Relaxed surfaces of BaCu2O4 (Pnma)

Miller indices refer to the conventional cell with roughly a = 12.3 Å, b = 5.3 Å, c = 6.6 Å. A slab's termination, or an adsorbate's site, needn't be the most stable one. Unless it was free, the lattice is the bulk crystal's, which may come from another functional.

A (100) slab (4 Ba, 8 Cu and 16 O atoms), relaxed in r2SCAN+rVV10:
28
Lattice="5.3188 0 0 0 6.5113 0 0 0 26.8152" pbc="T T F"
O 0.012 5.116 8.083
O 2.647 5.116 8.083
Cu 3.989 4.058 8.635
Cu 1.33 4.063 8.719
Ba 1.33 0.723 8.89
O 2.677 3.025 9.36
O 5.301 3.025 9.36
O 0.007 6.413 11.19
O 2.653 6.413 11.19
Ba 3.989 4.033 11.775
Cu 1.33 0.805 12.043
Cu 3.989 0.826 11.99
O 2.666 1.789 12.766
O 5.312 1.789 12.766
O 0.007 4.723 14.049
O 2.653 4.723 14.049
Cu 1.33 5.685 14.826
Cu 3.989 5.706 14.773
Ba 1.33 2.478 15.04
O 2.666 0.099 15.625
O 5.312 0.099 15.625
O 0.018 3.487 17.455
O 2.641 3.487 17.455
Ba 3.989 5.788 17.925
Cu 3.989 2.449 18.096
Cu 1.33 2.453 18.181
O 2.672 1.395 18.733
O 5.306 1.395 18.733

A (100) slab (8 Ba, 16 Cu and 32 O atoms), relaxed in r2SCAN+rVV10 with the first 32 atoms held:
56
Lattice="5.3188 0 0 0 6.5113 0 0 0 39.0045" pbc="T T F"
O 2.662 3.153 12.494
O 5.316 3.153 12.494
O 0.003 6.409 14.104
O 2.657 6.409 14.104
Ba 3.989 4.055 14.839
Cu 3.989 0.823 14.907
Cu 1.33 0.795 14.957
O 2.665 1.766 15.704
O 5.314 1.766 15.704
O 0.005 4.745 17.096
O 2.654 4.745 17.096
Cu 3.989 5.717 17.844
Cu 1.33 5.688 17.893
Ba 1.33 2.456 17.961
O 2.662 0.103 18.697
O 5.316 0.103 18.697
O 0.003 3.358 20.307
O 2.657 3.358 20.307
Ba 3.989 5.711 21.043
Cu 3.989 2.433 21.111
Cu 1.33 2.461 21.16
O 2.665 1.49 21.908
O 5.314 1.49 21.908
O 0.005 5.022 23.3
O 2.654 5.022 23.3
Cu 3.989 4.05 24.048
Cu 1.33 4.078 24.097
Ba 1.33 0.8 24.165
O 2.662 3.153 24.901
O 5.316 3.153 24.901
O 0.003 6.409 26.511
O 2.657 6.409 26.511
O 2.669 3.469 8.124
O 5.309 3.469 8.124
Cu 1.33 2.43 8.717
Ba 3.989 5.629 8.73
Cu 3.989 2.418 8.755
O 0.015 1.35 9.354
O 2.645 1.35 9.354
O 2.661 5.084 10.978
O 5.317 5.084 10.978
Ba 1.33 0.834 11.728
Cu 1.33 4.111 11.728
Cu 3.989 4.082 11.683
Cu 1.33 0.826 27.321
Cu 3.989 0.856 27.277
Ba 3.989 4.09 27.276
O 0.001 1.829 28.027
O 2.658 1.829 28.027
O 2.674 4.606 29.651
O 5.304 4.606 29.651
Cu 1.33 5.674 30.249
Ba 1.33 2.374 30.275
Cu 3.989 5.686 30.288
O 0.01 0.213 30.88
O 2.649 0.213 30.88
